Relaxed structures from a DFT study of F on O's site next to Hf on Si's site in SiO2 (P3221)

They can include metastable forms, forms that only their symmetry keeps from distorting, and reference structures, such as a clean host or a free molecule. Many lattices were held, and may come from another functional. Learned potentials proposed many of the starting structures, and made any amorphous part.

A supercell with the defect (1 F, 1 Hf, 95 O and 47 Si atoms, charge +1), relaxed in r2SCAN:
144
Lattice="-12.2981 4.2602 0 -2.4596 -12.7805 0 7.3788 4.2602 10.8321" pbc="T T T"
Si -6.035 -10.537 0.021
Si -13.466 -6.324 0.001
Si -1.2 -2.057 0.001
Si -6.066 -2.045 0.008
Si -8.526 -6.241 0.054
Si -8.461 2.344 0.059
O -4.558 -10.29 0.616
O -11.991 -6.047 0.592
O -2.167 -6.003 0.641
O -9.472 -1.667 0.552
O -6.971 2.318 0.616
O -12.009 2.414 0.588
O -7.072 -5.996 0.701
O -4.631 -1.743 0.661
O -7.083 -2.55 1.149
O -11.953 -2.308 1.112
O -9.531 1.79 1.118
O -2.132 -11.08 1.202
O -4.617 -6.778 1.165
O -9.54 -6.737 1.213
O -2.175 -2.475 1.216
O -4.519 1.743 1.243
Si -3.595 -10.786 1.816
Si -11.024 -6.506 1.804
Si -6.059 -6.535 1.841
Si -1.122 -6.484 1.771
Si -3.641 -2.25 1.844
Si -8.544 -2.24 1.764
Si -11.004 1.992 1.78
Si -5.993 1.938 1.857
O -1.521 -7.951 2.319
O -9.159 -3.596 2.373
O -11.474 0.594 2.428
O -11.556 -7.87 2.481
O -6.595 -7.923 2.468
O -4.174 -3.633 2.473
O -6.499 0.566 2.526
O -1.715 0.654 2.498
O -3.491 -9.625 2.935
O -11.016 -5.355 2.94
O -8.454 -1.131 2.931
O 1.341 -1.13 2.924
O -6.05 3.131 2.943
O -5.975 -5.447 3.032
O -1.074 -5.411 2.981
O -3.584 -1.13 3.003
Si -2.494 -8.49 3.493
Si -7.572 -8.514 3.611
Si -0.134 -4.253 3.599
Si -10.067 -4.213 3.563
Si -7.514 -0.028 3.641
Si -2.648 0.01 3.649
Si -10.041 4.264 3.623
Si -5.068 -4.273 3.661
O -3.353 -7.24 4.032
O -8.492 -7.348 4.243
O -10.982 -3.061 4.223
O -1.073 -3.082 4.191
O -8.452 1.145 4.229
O -6.031 -3.156 4.311
O -3.609 1.126 4.31
O 1.298 1.115 4.31
O -1.607 -9.09 4.707
O -9.119 -4.838 4.714
O -4.094 -4.858 4.817
O 0.795 -4.827 4.794
O -6.645 -0.665 4.838
O -1.708 -0.606 4.813
O -9.101 3.624 4.771
O -4.236 3.619 4.799
Si -3.458 -6.253 5.301
Si -8.577 -6.202 5.371
Si 1.347 -6.216 5.402
Si -1.16 -2.009 5.396
Si -8.56 2.245 5.409
Si 1.308 2.31 5.399
Si -6.089 -2.038 5.478
Si -3.73 2.248 5.456
F -7.128 -5.892 5.935
O -2.018 -5.991 5.994
O -9.46 -1.774 5.984
O 0.293 -1.769 6.049
O 2.775 2.488 6.033
O -4.617 -1.777 6.081
O -7.115 2.493 6.09
O -2.274 2.549 6.109
O -4.367 -7.007 6.406
O -2.15 -2.567 6.546
O 0.415 -6.703 6.636
O 2.742 -2.544 6.565
O 0.277 1.979 6.615
O -7.051 6.096 6.592
O -7.06 -2.539 6.671
O -4.688 1.735 6.652
Si -1.063 -6.453 7.208
Si -8.558 -2.308 7.221
Si -3.583 -2.263 7.22
Si 1.293 -2.273 7.215
Si 3.766 1.998 7.213
Si -1.196 2.129 7.216
Si -6.178 1.884 7.258
O -4.511 4.674 7.7
O 3.166 -7.957 7.809
O -6.71 0.461 7.788
O 3.276 0.588 7.83
O -1.576 -7.845 7.886
O -4.108 -3.613 7.928
O 0.783 -3.64 7.896
O -1.575 0.8 8.013
Hf -2.731 5.345 8.049
O -3.436 -1.079 8.313
O -1.238 3.46 8.258
O 3.712 -5.486 8.425
O -1.104 -5.363 8.397
O 1.364 -1.129 8.355
O 3.756 3.094 8.402
O -6.192 2.866 8.562
O -5.643 -5.662 8.653
Si 2.274 -8.557 9.015
Si -7.607 -0.092 9.023
Si 2.33 -0.014 8.998
Si -5.299 4.125 9
Si -0.05 4.332 9.026
Si -4.95 -4.281 9.126
Si -0.146 -4.245 9.068
Si -2.564 0.042 9.057
O 1.409 1.155 9.634
O -1.099 5.5 9.598
O 1.366 -7.415 9.705
O -6.019 -3.235 9.716
O 3.822 -3.165 9.681
O -1.072 -3.103 9.724
O -3.551 1.155 9.681
O -6.151 5.261 9.742
O -4.021 3.716 9.984
O 5.703 3.573 10.135
O 0.773 -4.908 10.22
O -6.635 -0.711 10.154
O -1.661 -0.597 10.228
O 3.238 -0.646 10.171
O 0.717 3.595 10.194
O -3.908 -4.729 10.31
Si 3.759 -2.025 10.826
Si -3.565 2.345 10.768
